Relaxed surfaces of Pd6Hg2B (Fm-3m)

Miller indices refer to the conventional cell with roughly a = 8.3 Å. A slab's termination, or an adsorbate's site, needn't be the most stable one. Unless it was free, the lattice is the bulk crystal's, which may come from another functional.

A (111) slab (2 B, 4 Hg and 12 Pd atoms), relaxed in r2SCAN:
18
Lattice="5.7914 0 0 -2.8957 5.0155 0 0 0 21.412" pbc="T T F"
Hg 0 0 7.03
Pd 2.896 0.02 7.203
Pd 1.465 2.498 7.203
Pd 4.326 2.498 7.203
B 0 3.344 8.372
Pd 0 1.629 9.549
Hg 2.896 1.672 9.541
Pd -1.485 4.201 9.549
Pd 1.485 4.201 9.549
Pd 1.411 0.814 11.863
Pd 4.381 0.814 11.863
Hg 0 3.344 11.871
Pd 2.896 3.387 11.863
B 2.896 1.672 13.04
Pd -1.431 2.518 14.209
Pd 1.431 2.518 14.209
Pd 0 4.996 14.209
Hg 0 0 14.382

A (111) slab with H added as an adsorbate (6 B, 1 H, 12 Hg and 36 Pd atoms), relaxed in r2SCAN with the first 27 atoms held:
55
Lattice="0 10.0309 0 -8.6871 5.0155 0 0 0 21.412" pbc="T T F"
Hg 0 0 5.78
Hg -2.896 5.015 5.78
Hg -5.791 10.031 5.78
Pd -4.326 2.498 5.953
Pd -1.465 2.498 5.953
Pd -5.791 5.035 5.953
Pd 0 5.035 5.953
Pd -7.222 7.513 5.953
Pd -4.361 7.513 5.953
Pd -1.431 7.513 5.953
Pd -2.896 10.051 5.953
Pd -7.256 12.529 5.953
B -5.791 3.344 7.122
B 0 3.344 7.122
B -2.896 8.359 7.122
Pd 0 1.629 8.299
Hg -2.896 1.672 8.291
Pd -7.276 4.201 8.299
Pd -4.306 4.201 8.299
Pd -1.485 4.201 8.299
Pd -2.896 6.644 8.299
Hg -5.791 6.687 8.291
Hg 0 6.687 8.291
Pd -7.202 9.216 8.299
Pd -4.381 9.216 8.299
Pd -1.411 9.216 8.299
Pd -5.791 11.66 8.299
Pd -1.411 0.815 10.617
Hg -5.791 3.344 10.6
Hg 0 3.344 10.617
Pd -2.894 3.384 10.614
Pd -7.275 5.833 10.614
Pd -4.308 5.833 10.614
Pd -1.484 5.83 10.617
Pd -5.791 8.401 10.617
Hg -2.896 8.359 10.617
Pd -0.002 8.399 10.614
Pd -7.205 10.845 10.614
Pd -4.377 10.845 10.614
B -2.902 1.675 11.801
B -5.791 6.681 11.801
B -8.681 11.706 11.801
Pd -4.389 2.534 12.976
Pd -1.426 2.51 12.958
Pd -5.791 4.963 12.976
Pd -0.009 4.996 12.958
Pd -7.252 7.541 12.958
Pd -4.331 7.541 12.958
Pd -1.469 7.525 12.958
Pd -2.887 10.011 12.958
Pd -7.194 12.565 12.976
Hg 0 0 13.122
Hg -2.896 5.015 13.122
Hg -5.791 10.031 13.122
H -5.791 3.344 13.955

A (111) slab with H added as an adsorbate (6 B, 1 H, 12 Hg and 36 Pd atoms), relaxed in r2SCAN with the first 27 atoms held:
55
Lattice="0 10.0309 0 -8.6871 5.0155 0 0 0 21.412" pbc="T T F"
Hg 0 0 5.78
Hg -2.896 5.015 5.78
Hg -5.791 10.031 5.78
Pd -4.326 2.498 5.953
Pd -1.465 2.498 5.953
Pd -5.791 5.035 5.953
Pd 0 5.035 5.953
Pd -7.222 7.513 5.953
Pd -4.361 7.513 5.953
Pd -1.431 7.513 5.953
Pd -2.896 10.051 5.953
Pd -7.256 12.529 5.953
B -5.791 3.344 7.122
B 0 3.344 7.122
B -2.896 8.359 7.122
Pd 0 1.629 8.299
Hg -2.896 1.672 8.291
Pd -7.276 4.201 8.299
Pd -4.306 4.201 8.299
Pd -1.485 4.201 8.299
Pd -2.896 6.644 8.299
Hg -5.791 6.687 8.291
Hg 0 6.687 8.291
Pd -7.202 9.216 8.299
Pd -4.381 9.216 8.299
Pd -1.411 9.216 8.299
Pd -5.791 11.66 8.299
Pd -1.406 0.812 10.605
Hg -5.774 3.333 10.642
Hg -0.018 3.333 10.642
Pd -2.896 3.392 10.605
Pd -7.273 5.825 10.611
Pd -4.304 5.835 10.611
Pd -1.488 5.835 10.611
Pd -5.797 8.402 10.611
Hg -2.896 8.38 10.642
Pd -7.205 10.84 10.611
Pd -4.386 10.843 10.605
Pd -8.681 13.417 10.611
B -2.896 1.672 11.729
B -5.791 6.687 11.794
B 0 6.687 11.794
Pd -5.771 4.987 12.956
Pd -0.02 4.987 12.956
Pd -7.274 7.52 12.956
Pd -4.329 7.555 12.956
Pd -1.462 7.555 12.956
Pd -7.204 12.535 12.956
Pd -4.312 2.489 13.051
Pd -1.48 2.489 13.051
Hg -8.664 5.002 13.129
Hg -2.896 5.042 13.129
Hg -5.815 10.017 13.129
Pd -2.896 10.068 13.051
H -2.896 1.672 13.944

A (111) slab with O added as an adsorbate (6 B, 12 Hg, 1 O and 36 Pd atoms), relaxed in r2SCAN with the first 27 atoms held:
55
Lattice="0 10.0309 0 -8.6871 5.0155 0 0 0 21.412" pbc="T T F"
Hg 0 0 5.78
Hg -2.896 5.015 5.78
Hg -5.791 10.031 5.78
Pd -4.326 2.498 5.953
Pd -1.465 2.498 5.953
Pd -5.791 5.035 5.953
Pd 0 5.035 5.953
Pd -7.222 7.513 5.953
Pd -4.361 7.513 5.953
Pd -1.431 7.513 5.953
Pd -2.896 10.051 5.953
Pd -7.256 12.529 5.953
B -5.791 3.344 7.122
B 0 3.344 7.122
B -2.896 8.359 7.122
Pd 0 1.629 8.299
Hg -2.896 1.672 8.291
Pd -7.276 4.201 8.299
Pd -4.306 4.201 8.299
Pd -1.485 4.201 8.299
Pd -2.896 6.644 8.299
Hg -5.791 6.687 8.291
Hg 0 6.687 8.291
Pd -7.202 9.216 8.299
Pd -4.381 9.216 8.299
Pd -1.411 9.216 8.299
Pd -5.791 11.66 8.299
Pd -1.415 0.821 10.611
Hg -5.791 3.344 10.616
Hg 0 3.344 10.62
Pd -2.893 3.38 10.611
Pd -7.272 5.836 10.611
Pd -4.306 5.83 10.614
Pd -1.478 5.831 10.611
Pd -5.794 8.395 10.611
Hg -2.896 8.359 10.616
Pd 0 8.403 10.614
Pd -7.21 10.846 10.611
Pd -4.381 10.845 10.614
B -5.79 6.687 11.806
B 0 6.689 11.806
B -2.897 11.702 11.806
Pd -1.432 2.517 13.002
Pd -5.784 4.99 12.965
Pd 0 4.998 13.002
Pd -7.255 7.532 13.002
Pd -4.318 7.53 12.965
Pd -1.467 7.543 12.965
Pd -2.903 10.005 12.965
Pd -4.37 12.545 12.965
Pd -7.221 12.558 12.965
Hg -2.925 5.032 13.12
Hg -5.762 10.048 13.12
Hg 0 9.997 13.12
O 0 3.344 14.264

A (111) slab with O added as an adsorbate (6 B, 12 Hg, 1 O and 36 Pd atoms), relaxed in r2SCAN with the first 27 atoms held:
55
Lattice="0 10.0309 0 -8.6871 5.0155 0 0 0 21.412" pbc="T T F"
Hg 0 0 5.78
Hg -2.896 5.015 5.78
Hg -5.791 10.031 5.78
Pd -4.326 2.498 5.953
Pd -1.465 2.498 5.953
Pd -5.791 5.035 5.953
Pd 0 5.035 5.953
Pd -7.222 7.513 5.953
Pd -4.361 7.513 5.953
Pd -1.431 7.513 5.953
Pd -2.896 10.051 5.953
Pd -7.256 12.529 5.953
B -5.791 3.344 7.122
B 0 3.344 7.122
B -2.896 8.359 7.122
Pd 0 1.629 8.299
Hg -2.896 1.672 8.291
Pd -7.276 4.201 8.299
Pd -4.306 4.201 8.299
Pd -1.485 4.201 8.299
Pd -2.896 6.644 8.299
Hg -5.791 6.687 8.291
Hg 0 6.687 8.291
Pd -7.202 9.216 8.299
Pd -4.381 9.216 8.299
Pd -1.411 9.216 8.299
Pd -5.791 11.66 8.299
Pd -1.406 0.818 10.623
Hg 0 3.323 10.626
Pd -2.904 3.387 10.62
Pd -7.281 5.833 10.623
Pd -4.312 5.829 10.608
Pd -1.49 5.816 10.597
Pd -5.783 8.402 10.62
Hg -2.879 8.362 10.62
Pd 0 8.403 10.64
Pd -7.197 10.831 10.597
Pd -4.375 10.845 10.608
Hg -5.808 13.378 10.62
B -2.893 1.671 11.796
B -5.794 6.687 11.796
B 0 6.658 11.778
Pd 0 4.977 12.944
Pd -4.304 7.535 12.948
Pd -4.383 12.55 12.948
Pd -1.495 2.562 12.993
Pd -5.813 4.996 12.959
Pd -1.465 7.48 12.973
Pd -7.192 7.578 12.993
Pd -2.874 10.012 12.959
Pd -7.222 12.496 12.973
Hg -2.927 5.028 13.114
Hg -5.76 10.044 13.114
Hg 0 9.815 13.382
O 0 1.871 14.198
